Relaxed structures: F-43m ZnTe(110) on Fm-3m SrSe(100)

3 cells of ZnTe(110) on 4 of SrSe(100), with [001] along [001]; the film is strained by +2.7% and −3.1% in the plane and −0.4% along its normal. The learned potential PET-MAD placed the film on the substrate, for up to three pairs of terminations. DFT then relaxed up to 6 Å on each side of the interface, with the rest of the substrate held and the rest of the film rigid, and the same atoms of each slab alone.

The interface (24 Se, 24 Sr, 27 Te and 27 Zn atoms), relaxed in r2SCAN+rVV10:
102
Lattice="4.4203 4.4203 0 -8.8405 8.8405 0 0 0 50.4" pbc="T T F"
Se 0.001 0.004 7.138
Se -4.419 4.424 7.138
Se 0.001 4.425 7.138
Se -4.419 8.845 7.138
Sr -2.209 2.214 7.219
Sr 2.212 2.214 7.219
Sr -6.629 6.634 7.219
Sr -2.209 6.634 7.219
Sr 0.005 0.005 10.257
Se -2.21 2.214 10.282
Se 2.211 2.214 10.282
Sr -4.415 4.425 10.257
Sr 0.005 4.425 10.257
Se -6.63 6.634 10.282
Se -2.21 6.634 10.282
Sr -4.415 8.845 10.257
Se 0 0 13.393
Sr -2.21 2.21 13.393
Sr 2.21 2.21 13.393
Se -4.42 4.42 13.393
Se 0 4.42 13.393
Sr -6.63 6.63 13.393
Sr -2.21 6.63 13.393
Se -4.42 8.841 13.393
Sr 0 0 16.519
Se -2.21 2.21 16.519
Se 2.21 2.21 16.519
Sr -4.42 4.42 16.519
Sr 0 4.42 16.519
Se -6.63 6.63 16.519
Se -2.21 6.63 16.519
Sr -4.42 8.841 16.519
Sr -2.206 2.208 19.628
Sr 2.2 2.2 19.618
Se 0.006 4.421 19.591
Sr -6.609 6.644 19.635
Sr -2.217 6.614 19.613
Se -0.037 8.848 19.64
Se -4.405 13.22 19.644
Se -4.4 8.857 19.723
Se 2.15 2.172 22.63
Se -2.246 6.559 22.621
Se -2.19 2.223 22.725
Sr -0.006 4.41 22.675
Sr 4.352 4.432 22.719
Sr 0.018 8.761 22.715
Sr -4.361 8.892 22.87
Se -6.52 6.722 23.195
Zn -2.31 10.87 25.723
Te -1.975 8.28 25.892
Te -4.901 11.172 25.896
Te 0.889 5.214 25.956
Zn 3.299 4.691 26.597
Zn 0.381 7.631 26.591
Te -5.611 7.551 27.946
Zn -3.017 7.315 28.077
Zn -5.855 10.141 28.088
Te 0.342 1.655 28.178
Zn -0.089 4.229 28.157
Te -2.66 4.67 28.178
Zn -2.219 10.938 30.174
Zn 3.63 4.974 30.287
Te 1.032 5.352 30.272
Zn 0.657 7.952 30.284
Te -1.933 8.318 30.263
Te -4.839 11.226 30.265
Te 0.297 1.667 32.398
Zn -0.051 4.267 32.398
Te -2.649 4.614 32.398
Zn -2.998 7.214 32.398
Te -5.596 7.561 32.398
Zn -5.944 10.161 32.398
Zn 3.633 5.004 34.542
Te 1.034 5.351 34.542
Zn 0.686 7.951 34.542
Te -1.913 8.298 34.542
Zn -2.261 10.898 34.542
Te -4.859 11.245 34.542
Te 0.297 1.667 36.685
Zn -0.051 4.267 36.685
Te -2.649 4.614 36.685
Zn -2.998 7.214 36.685
Te -5.596 7.561 36.685
Zn -5.944 10.161 36.685
Zn 3.62 4.992 38.797
Te 1.016 5.335 38.847
Zn 0.673 7.939 38.797
Te -1.931 8.282 38.847
Zn -2.274 10.886 38.797
Te -4.878 11.229 38.847
Te 0.295 1.67 40.938
Te -2.651 4.617 40.938
Te -5.598 7.564 40.938
Zn -0.045 4.278 41.048
Zn -2.992 7.224 41.048
Zn -5.939 10.171 41.048
Zn 3.288 4.665 42.542
Zn 0.341 7.612 42.542
Zn -2.606 10.559 42.542
Te 0.912 5.236 43.294
Te -2.034 8.183 43.294
Te -4.981 11.13 43.294

The strained slab of F-43m ZnTe(110) alone (27 Te and 27 Zn atoms), relaxed in r2SCAN+rVV10:
54
Lattice="4.4203 4.4203 0 -8.8405 8.8405 0 0 0 30.72" pbc="T T F"
Te 0.925 5.24 6.61
Te -2.021 8.188 6.61
Te -4.968 11.134 6.609
Zn 3.3 4.669 7.36
Zn 0.353 7.616 7.36
Zn -2.593 10.564 7.359
Zn -0.035 4.28 8.855
Zn -2.981 7.227 8.854
Zn -5.929 10.174 8.854
Te 0.305 1.672 8.965
Te -2.643 4.619 8.965
Te -5.588 7.566 8.965
Zn 3.629 4.994 11.102
Te 1.026 5.337 11.058
Zn 0.682 7.94 11.102
Te -1.92 8.285 11.058
Zn -2.264 10.887 11.102
Te -4.867 11.231 11.058
Te 0.305 1.667 13.214
Zn -0.043 4.266 13.214
Te -2.642 4.614 13.214
Zn -2.99 7.213 13.214
Te -5.588 7.56 13.214
Zn -5.937 10.16 13.214
Zn 3.64 5.003 15.358
Te 1.042 5.35 15.358
Zn 0.694 7.95 15.358
Te -1.905 8.297 15.358
Zn -2.253 10.897 15.358
Te -4.852 11.244 15.358
Te 0.305 1.667 17.502
Zn -0.043 4.266 17.501
Te -2.642 4.614 17.502
Zn -2.99 7.213 17.501
Te -5.588 7.56 17.502
Zn -5.937 10.16 17.501
Zn 3.627 4.992 19.614
Zn 0.68 7.938 19.614
Zn -2.266 10.885 19.614
Te 1.024 5.335 19.663
Te -1.923 8.282 19.663
Te -4.87 11.229 19.663
Te 0.303 1.67 21.754
Te -2.644 4.617 21.754
Te -5.591 7.563 21.754
Zn -0.037 4.277 21.864
Zn -2.984 7.224 21.864
Zn -5.931 10.171 21.864
Zn 3.296 4.665 23.359
Zn 0.349 7.611 23.359
Zn -2.598 10.558 23.359
Te 0.92 5.235 24.111
Te -2.027 8.182 24.111
Te -4.973 11.129 24.111
